Relaxed surfaces of YOCl (R-3m)

Miller indices refer to the conventional cell with roughly a = 3.8 Å, c = 28.6 Å. A slab's termination, or an adsorbate's site, needn't be the most stable one. Unless it was free, the lattice is the bulk crystal's, which may come from another functional.

A (0001) slab (4 Cl, 4 O and 4 Y atoms), relaxed in r2SCAN+rVV10:
12
Lattice="3.758 0 0 -1.879 3.2545 0 0 0 30.7053" pbc="T T F"
Cl 0 0 7.506
Y 1.879 1.085 9.247
O 0 2.17 9.834
O 1.879 1.085 11.527
Y 0 2.17 12.113
Cl 0 0 13.853
Cl 0 2.17 16.852
Y 0 0 18.592
O 1.879 1.085 19.179
O 0 0 20.871
Y 1.879 1.085 21.458
Cl 0 2.17 23.199

A (0001) slab (6 Cl, 6 O and 6 Y atoms), relaxed in r2SCAN+rVV10 with the first 6 atoms held:
18
Lattice="3.758 0 0 -1.879 3.2545 0 0 0 39.8445" pbc="T T F"
Cl 0 2.17 16.789
Y 0 0 18.506
O 1.879 1.085 19.081
O 0 0 20.764
Y 1.879 1.085 21.339
Cl 0 2.17 23.055
Cl 0 0 7.432
Y 1.879 1.085 9.174
O 0 2.17 9.76
O 1.879 1.085 11.457
Y 0 2.17 12.043
Cl 0 0 13.783
Cl 1.879 1.085 26.062
Y 0 2.17 27.802
O 0 0 28.388
O 0 2.17 30.085
Y 0 0 30.671
Cl 1.879 1.085 32.413
